Relaxed structures: F-43m ZnSe(100) on Cmcm Sr3Sn2O7(100)

2 cells of ZnSe(100) on 1 of Sr3Sn2O7(100), with [001] along [001]; the film is strained by +2.6% and +1.1% in the plane and −2.1% along its normal. The learned potential PET-MAD placed the film on the substrate, for up to three pairs of terminations. DFT then relaxed up to 6 Å on each side of the interface, with the rest of the substrate held and the rest of the film rigid, and the same atoms of each slab alone.

The strained slab of F-43m ZnSe(100) alone (14 Se and 14 Zn atoms), relaxed in r2SCAN+rVV10:
28
Lattice="5.7091 0 0 0 5.7909 0 0 0 30.24" pbc="T T F"
Zn 3.74 0.882 6.665
Se 2.163 2.478 6.765
Se 5.32 5.077 6.764
Zn 0.888 0.88 8.197
Zn 3.743 3.775 8.193
Se 5.159 2.318 9.598
Se 2.327 5.232 9.598
Zn 3.744 0.879 10.985
Zn 0.889 3.775 10.967
Se 2.313 2.325 12.354
Se 5.168 5.22 12.354
Zn 0.886 0.877 13.736
Zn 3.741 3.773 13.736
Se 5.168 2.325 15.118
Se 2.313 5.22 15.118
Zn 3.741 0.877 16.5
Zn 0.886 3.773 16.5
Se 2.313 2.325 17.882
Se 5.168 5.22 17.882
Zn 0.886 0.877 19.264
Zn 3.741 3.773 19.264
Se 5.173 2.317 20.647
Se 2.303 5.224 20.648
Zn 3.736 0.877 22.042
Zn 0.882 3.77 22.048
Se 2.463 2.472 23.479
Se 5.012 5.072 23.476
Zn 0.876 0.883 23.575

The interface (28 O, 14 Se, 8 Sn, 12 Sr and 14 Zn atoms), relaxed in r2SCAN+rVV10:
76
Lattice="5.7091 0 0 0 5.7909 0 0 0 53.76" pbc="T T F"
O 1.438 1.78 6.653
O 4.27 4.007 6.653
Sr 4.271 1.554 6.874
Sr 1.43 4.234 6.875
O 5.701 0.005 8.397
O 2.845 5.782 8.411
Sn 1.426 1.437 8.652
Sn 4.282 4.35 8.652
O 0.005 2.9 8.962
O 2.86 2.887 8.97
O 1.421 1.052 10.671
Sr 4.281 1.466 10.682
Sr 1.431 4.325 10.681
O 4.282 4.738 10.671
O 0 2.896 12.392
O 2.854 2.896 12.392
Sn 1.427 1.442 12.688
Sn 4.282 4.349 12.688
O 0 0 12.93
O 2.854 0 12.93
Sr 4.282 1.51 14.503
Sr 1.427 4.281 14.503
O 1.427 1.758 14.714
O 4.282 4.033 14.714
O 4.282 1.137 16.886
O 1.427 4.654 16.886
Sr 1.427 1.386 17.097
Sr 4.282 4.405 17.097
O 0 2.896 18.67
O 2.854 2.896 18.67
Sn 4.282 1.453 18.912
Sn 1.427 4.338 18.912
O 0 0 19.208
O 2.854 0 19.208
Sr 1.488 1.439 20.92
O 4.228 1.824 20.935
O 1.351 3.967 20.933
Sr 4.346 4.348 20.916
O 0.175 0.212 22.692
O 3.025 5.582 22.66
Sn 4.236 1.458 22.96
Sn 1.383 4.332 22.956
O 2.581 2.661 23.156
O 5.441 3.129 23.185
Sr 1.25 1.333 24.775
Sr 4.071 4.453 24.781
O 4.31 1.124 24.966
O 1.526 4.67 24.96
Se 0.07 3.102 27.26
Zn 4.687 1.971 28.94
Zn 1.137 4.183 28.981
Se 0.041 0.177 30.249
Se 2.905 3.061 30.254
Zn 1.489 1.603 31.647
Zn 4.31 4.531 31.645
Se 2.9 0.171 33.033
Se 0.046 3.068 33.013
Zn 4.327 1.62 34.4
Zn 1.473 4.515 34.4
Se 0.046 0.172 35.782
Se 2.9 3.067 35.782
Zn 1.473 1.62 37.164
Zn 4.327 4.515 37.164
Se 2.9 0.172 38.546
Se 0.046 3.067 38.546
Zn 4.327 1.62 39.928
Zn 1.473 4.515 39.928
Se 0.046 0.172 41.31
Se 2.9 3.067 41.31
Zn 1.457 1.603 42.685
Zn 4.339 4.535 42.684
Se 2.9 0.174 44.093
Se 0.044 3.07 44.079
Zn 3.967 1.987 45.365
Zn 1.832 4.158 45.366
Se 2.887 3.059 47.077

The strained slab of F-43m ZnSe(100) alone (14 Se and 14 Zn atoms), relaxed in r2SCAN+rVV10:
28
Lattice="5.7091 0 0 0 5.7909 0 0 0 33.6" pbc="T T F"
Se 0.049 3.067 6.889
Zn 4.691 1.984 8.602
Zn 1.111 4.15 8.604
Se 0.044 0.171 9.874
Se 2.9 3.064 9.89
Zn 1.492 1.592 11.282
Zn 4.308 4.534 11.283
Se 0.045 3.063 12.642
Se 2.899 0.167 12.673
Zn 4.326 1.615 14.034
Zn 1.471 4.51 14.034
Se 0.044 0.167 15.416
Se 2.899 3.062 15.416
Zn 1.471 1.615 16.798
Zn 4.326 4.51 16.798
Se 2.899 0.167 18.18
Se 0.044 3.062 18.18
Zn 4.326 1.615 19.562
Zn 1.471 4.51 19.562
Se 0.044 0.167 20.944
Se 2.899 3.062 20.944
Zn 1.455 1.598 22.32
Zn 4.337 4.53 22.319
Se 2.898 0.169 23.728
Se 0.042 3.065 23.714
Zn 3.965 1.982 25
Zn 1.831 4.153 25.001
Se 2.885 3.054 26.711
